Relaxed structures: amorphous Co67Ta19Si14

A learned potential made each cell by melting and quenching, and DFT then relaxed it at 0 K.

A cell of the glass, with its volume free (67 Co, 14 Si and 19 Ta atoms), relaxed in r2SCAN:
100
Lattice="10.6511 0 0 0 10.6511 0 0 0 10.6511" pbc="T T T"
Si 8.077 2.329 0.027
Si 4.378 10.271 0.106
Co 2.092 0.257 0.446
Co 10.319 1.63 0.4
Si 6.476 7.851 0.545
Ta 1.691 2.963 0.605
Co 8.336 0.124 0.854
Ta 0.041 7.329 1.04
Co 6.38 3.797 1.085
Ta 9.577 4.298 1.109
Co 7.803 6.144 1.237
Co 4.277 8.163 1.223
Co 3.787 4.424 1.322
Co 4.098 1.956 1.471
Co 2.527 6.607 1.613
Co 6.16 10.049 1.552
Co 8.386 8.513 1.789
Co 1.769 8.964 2.07
Co 1.168 4.933 2.264
Ta 5.362 6.085 2.271
Ta 10.513 0.176 2.437
Co 8.672 2.227 2.352
Ta 6.368 1.643 2.486
Co 2.216 0.971 2.611
Co 0.345 2.707 2.748
Co 9.736 6.097 2.947
Ta 4.018 10.056 3.007
Co 2.666 3.165 3.084
Si 7.323 4.415 3.097
Co 6.057 8.382 3.127
Co 5.022 3.66 3.374
Co 10.023 8.572 3.458
Co 8.163 10.258 3.475
Si 3.146 5.33 3.594
Co 3.59 7.633 3.607
Co 9.437 4.051 3.929
Ta 7.799 6.96 4.036
Ta 1.145 7.058 4.042
Co 5.983 0.033 4.323
Co 1.813 9.666 4.316
Co 4.136 1.636 4.385
Co 9.623 1.607 4.425
Co 7.354 2.439 4.649
Co 1.028 4.522 4.758
Ta 1.448 1.737 4.874
Si 10.46 10.218 5.14
Ta 5.32 5.651 5.157
Co 3.253 3.74 5.339
Co 5.093 8.099 5.323
Si 7.031 9.09 5.447
Co 7.602 4.614 5.573
Co 9.731 6.129 5.555
Co 9.124 8.551 5.75
Co 2.838 6.238 5.818
Si 5.484 3.167 5.928
Si 2.902 8.493 5.915
Co 4.048 10.378 5.9
Si 9.83 3.631 6.146
Ta 8.294 0.578 6.194
Co 5.927 1.057 6.417
Co 0.789 7.957 6.46
Co 7.166 6.994 6.591
Co 1.638 10.565 6.592
Co 10.371 1.516 6.929
Co 1.36 3.272 6.954
Ta 3.344 1.783 7.177
Co 3.688 4.586 7.414
Si 5.458 8.85 7.416
Co 7.936 2.785 7.462
Ta 0.897 5.579 7.529
Co 8.76 5.126 7.629
Co 4.796 6.717 7.565
Si 9.303 7.347 7.665
Co 7.728 9.346 7.777
Ta 6.251 4.831 7.89
Ta 10.363 9.759 7.898
Co 2.705 7.404 8.027
Co 5.393 2.56 8.263
Co 4.994 0.068 8.471
Si 7.024 1.002 8.561
Ta 2.676 9.827 8.609
Co 1.119 1.289 8.905
Ta 10.118 3.31 8.946
Co 2.374 3.619 9.035
Co 7.228 7.039 9.018
Co 9.138 0.781 9.091
Co 0.597 7.64 9.11
Co 4.738 8.234 9.523
Co 3.483 1.55 9.703
Co 9.431 6.093 9.694
Co 7.741 4.498 9.823
Ta 3.185 5.917 9.902
Co 6.804 9.693 9.899
Co 8.898 8.553 9.996
Si 4.686 3.565 10.081
Co 0.851 5.238 10.337
Co 5.627 5.793 10.365
Co 5.91 1.413 10.531
Co 2.282 8.329 10.538
Co 0.152 9.839 10.492

A cell of the glass, with its volume free (67 Co, 14 Si and 19 Ta atoms), relaxed in r2SCAN:
100
Lattice="10.6759 0 0 0 10.6759 0 0 0 10.6759" pbc="T T T"
Ta 3.303 0.193 0.195
Si 8.471 3.194 0.159
Ta 1.579 5.17 0.222
Co 7.453 1.136 0.37
Co 6.074 3.552 0.383
Co 9.87 1.619 0.944
Co 3.528 6.788 0.885
Co 1.286 7.64 0.896
Co 7.445 9.396 1.075
Si 4.367 2.273 1.183
Co 3.655 4.385 1.441
Ta 1.7 2.505 1.532
Co 9.858 8.477 1.479
Co 5.628 5.798 1.572
Ta 5.111 8.592 1.716
Co 5.732 0.407 1.757
Ta 7.758 7.091 1.755
Ta 0.8 10.523 1.813
Co 10.11 3.8 1.87
Co 7.867 4.63 1.94
Co 2.775 8.937 2.102
Si 8.787 0.166 2.209
Co 10.424 6.014 2.314
Co 7.817 2.351 2.551
Co 3.438 0.684 2.661
Si 5.751 3.597 2.686
Co 2.192 6.138 2.693
Si 0.806 8.116 3.218
Co 10.125 1.937 3.493
Co 1.183 4.131 3.527
Co 4.439 5.388 3.504
Co 3.596 3.02 3.553
Ta 7.158 9.44 3.657
Co 10.02 9.721 3.74
Co 5.838 1.476 3.823
Co 5.849 7.415 3.826
Co 9.027 7.389 3.779
Co 4.641 9.834 3.977
Co 1.588 1.688 4.079
Co 9.376 4.236 4.145
Ta 7.009 5.33 4.188
Co 2.065 10.08 4.152
Ta 3.364 7.672 4.357
Co 8.275 0.632 4.668
Co 0.69 6.438 4.694
Si 7.587 2.704 4.993
Co 2.783 5.112 5.043
Co 3.811 1.122 5.063
Si 10.422 0.363 5.502
Si 9.25 6.121 5.617
Ta 5.11 3.535 5.73
Co 0.837 8.841 5.745
Co 2.489 2.977 5.812
Co 4.892 6.12 5.869
Co 5.569 8.652 5.938
Ta 8.869 8.816 5.93
Ta 0.446 4.379 6.116
Co 7.132 7.009 6.102
Ta 6.096 0.389 6.154
Co 1.85 0.706 6.284
Co 3.394 9.613 6.283
Co 9.518 2.307 6.381
Co 7.911 4.415 6.446
Co 2.436 7.006 6.509
Co 8.529 0.176 7.244
Co 0.267 6.89 7.153
Co 6.984 2.367 7.378
Co 3.964 1.894 7.456
Ta 3.014 4.827 7.765
Co 0.161 0.109 7.919
Si 1.772 8.854 7.861
Co 6.03 5.702 7.984
Ta 4.357 7.541 8.009
Ta 1.198 2.473 8.093
Si 9.532 3.774 8.185
Ta 8.612 6.24 8.157
Co 9.842 8.712 8.183
Ta 7.073 8.75 8.222
Co 4.728 10.099 8.192
Co 2.574 0.253 8.522
Si 5.213 3.561 8.598
Co 0.534 5.139 8.639
Si 7.043 0.654 8.848
Co 9.187 1.747 9.043
Co 7.496 3.957 8.989
Co 2.147 6.956 9.163
Co 5.137 1.575 9.736
Si 10.584 7.192 9.776
Co 3 2.937 9.889
Co 4.377 5.366 9.933
Co 1.115 9.321 10.017
Co 0.894 1.031 10.104
Co 8.384 7.739 10.107
Co 3.572 8.611 10.13
Ta 9.293 10.156 10.147
Co 0.181 3.298 10.247
Co 5.856 7.512 10.214
Co 5.789 9.952 10.22
Si 7.021 5.612 10.347
Co 9.399 5.362 10.65

A cell of the glass, with its volume free (67 Co, 14 Si and 19 Ta atoms), relaxed in r2SCAN:
100
Lattice="10.6688 0 0 0 10.6688 0 0 0 10.6688" pbc="T T T"
Ta 0.41 3.731 0.074
Si 8.529 4.679 0.161
Si 2.561 7.77 0.238
Ta 6.73 2.778 0.341
Co 4.566 8.757 0.308
Ta 5.599 0.21 0.899
Ta 3.259 3.339 0.979
Co 7.416 8.807 1.091
Co 1.304 9.737 1.328
Co 9.395 2.369 1.373
Co 3.215 0.578 1.514
Si 5.461 4.692 1.556
Co 7.418 6.309 1.6
Co 3.869 6.473 1.64
Ta 9.453 10.229 1.741
Co 1.168 6.959 1.799
Co 9.492 7.625 1.823
Si 0.829 1.397 1.865
Co 9.904 5.18 1.864
Si 5.504 8.231 2.238
Co 7.602 4.002 2.334
Co 1.64 4.761 2.258
Co 5.129 2.299 2.473
Co 3.093 8.754 2.527
Ta 7.628 1.524 2.897
Co 2.68 2.312 3.106
Co 3.907 4.428 3.251
Co 5.792 6.049 3.33
Co 6.649 10.057 3.438
Si 10.2 3.594 3.486
Co 7.564 7.891 3.465
Co 1.637 0.054 3.575
Ta 0.511 8.434 3.695
Ta 4.259 0.055 3.831
Co 9.943 1.309 3.806
Co 0.222 5.994 3.925
Ta 8.41 5.638 4.047
Ta 2.791 6.548 4.038
Si 6.183 3.882 4.15
Co 9.013 9.619 4.257
Co 4.947 8.131 4.386
Co 1.724 4.165 4.492
Co 6.088 1.682 4.683
Si 1.251 1.988 4.816
Co 8.384 3.19 4.843
Co 2.655 8.948 5.019
Ta 3.91 2.804 5.251
Co 4.733 5.35 5.406
Co 6.521 6.782 5.513
Co 9.323 7.381 5.564
Co 7.191 8.949 5.616
Co 2.816 0.596 5.847
Ta 8.036 0.769 5.846
Ta 0.359 10.369 5.846
Ta 10.448 4.799 6.146
Co 1.042 7.306 6.242
Co 10.204 2.067 6.263
Co 6.39 3.506 6.459
Si 2.6 5.051 6.471
Ta 4.864 9.324 6.535
Co 7.938 5.267 6.554
Co 3.532 7.141 6.56
Co 5.285 0.985 6.658
Co 1.886 2.956 6.797
Co 9.149 9.21 6.967
Si 8.486 3.119 7.336
Co 2.413 9.317 7.35
Co 5.496 5.8 7.607
Co 4.413 3.56 7.653
Co 7.1 10.109 7.831
Si 3.435 1.384 7.915
Ta 7.479 7.381 7.855
Co 1.214 0.886 7.962
Co 9.209 0.749 8.177
Co 10.122 7.245 8.159
Si 0.142 2.869 8.309
Co 1.084 5.177 8.306
Si 0.256 9.547 8.43
Ta 6.431 1.867 8.529
Co 9.375 5.004 8.634
Co 3.455 5.745 8.608
Co 4.314 8.017 8.65
Co 1.829 7.458 8.743
Co 7.101 4.63 8.896
Co 4.929 10.364 8.872
Co 2.518 3.416 9.103
Co 8.86 9.229 9.506
Co 8.874 2.684 9.615
Si 6.516 9.011 9.717
Ta 2.633 10.134 9.771
Co 4.862 4.23 9.892
Co 4.28 1.797 10.029
Co 8.434 6.999 10.222
Co 10.39 0.666 10.281
Co 0.037 6.237 10.333
Ta 5.711 6.573 10.26
Co 7.92 0.519 10.471
Co 1.785 1.643 10.486
Co 0.176 8.511 10.498
Co 2.286 5.5 10.568

A cell of the glass, with its volume free (67 Co, 14 Si and 19 Ta atoms), relaxed in r2SCAN:
100
Lattice="10.6611 0 0 0 10.6611 0 0 0 10.6611" pbc="T T T"
Co 8.515 6.318 0.104
Co 4.335 0.954 0.208
Si 3.84 5.758 0.206
Co 2.088 1.811 0.332
Si 8.304 10.408 0.272
Co 4.851 3.564 0.717
Co 5.948 9.65 0.729
Co 2.184 4.228 0.828
Ta 8.971 3.62 1.073
Co 6.277 6.16 1.075
Co 1.204 8.603 1.113
Co 8.027 8.259 1.251
Ta 6.516 1.551 1.359
Si 10.068 7.342 1.689
Ta 3.472 9.754 1.717
Co 9.128 1.242 1.754
Co 0.561 2.83 1.848
Co 0.076 5.131 1.837
Co 2.055 6.492 1.807
Co 4.242 7.421 1.75
Ta 0.868 0.325 2.012
Co 4.179 4.969 2.41
Ta 3.28 2.264 2.499
Co 8.41 5.794 2.54
Si 6.081 8.441 2.587
Co 7.666 10.122 2.624
Si 6.509 4.587 2.714
Co 9.97 9.35 2.721
Co 5.313 0.159 3.143
Co 5.571 2.724 3.191
Co 1.883 4.429 3.254
Co 8.086 3.078 3.402
Co 1.822 8.653 3.356
Co 0.352 6.573 3.697
Co 5.847 6.563 3.78
Co 2.911 0.186 3.901
Si 9.662 1.473 4.01
Co 4.233 8.699 4.027
Co 1.183 2.006 4.06
Ta 10.096 4.219 4.206
Ta 3.054 6.571 4.162
Ta 8.653 7.702 4.192
Co 6.649 9.113 4.649
Ta 7.05 1.105 4.689
Co 4.523 4.462 4.656
Co 7.706 5.298 4.83
Co 8.907 10.061 4.762
Co 4.451 1.844 4.878
Ta 0.779 10.301 5.057
Si 2.638 3.276 5.18
Co 6.429 3.417 5.461
Co 0.957 7.905 5.504
Co 1.313 5.219 5.616
Si 5.424 7.635 5.787
Co 9.832 6.353 5.943
Ta 4.636 10.303 5.923
Co 8.604 3.143 6.07
Co 2.54 1.115 6.336
Co 3.295 7.869 6.318
Ta 0.366 2.415 6.388
Co 9.106 0.796 6.497
Co 5.811 5.438 6.599
Si 3.456 5.39 6.669
Co 7.502 7.381 6.675
Co 7.217 9.84 6.831
Ta 9.675 8.849 6.999
Ta 4.551 2.87 7.082
Si 8.251 5.24 7.104
Co 6.923 1.42 7.417
Co 2.195 3.667 7.455
Co 10.552 4.616 7.612
Ta 1.178 6.859 7.678
Ta 2.267 9.498 7.746
Co 5.321 8.794 7.851
Co 0.334 0.309 7.963
Co 6.959 3.65 8.046
Co 9.398 2.422 8.284
Co 4.182 0.63 8.351
Si 3.858 7.097 8.382
Co 9.4 6.789 8.466
Si 2.06 1.584 8.569
Co 8.699 0.084 8.664
Co 4.904 4.932 8.882
Co 6.955 6.044 8.901
Co 2.458 5.267 9.122
Ta 7.53 8.439 9.234
Co 8.937 4.442 9.325
Co 6.343 0.103 9.353
Si 5.646 2.361 9.471
Co 3.405 3.096 9.569
Co 0.729 3.382 9.566
Ta 10.485 8.95 9.788
Si 4.228 9.454 9.784
Co 7.954 2.025 9.995
Co 5.245 7.428 10.077
Co 2.535 7.739 10.122
Co 2.019 10.348 10.114
Co 10.406 1.141 10.284
Ta 0.418 5.921 10.257
Co 6.846 4.22 10.487
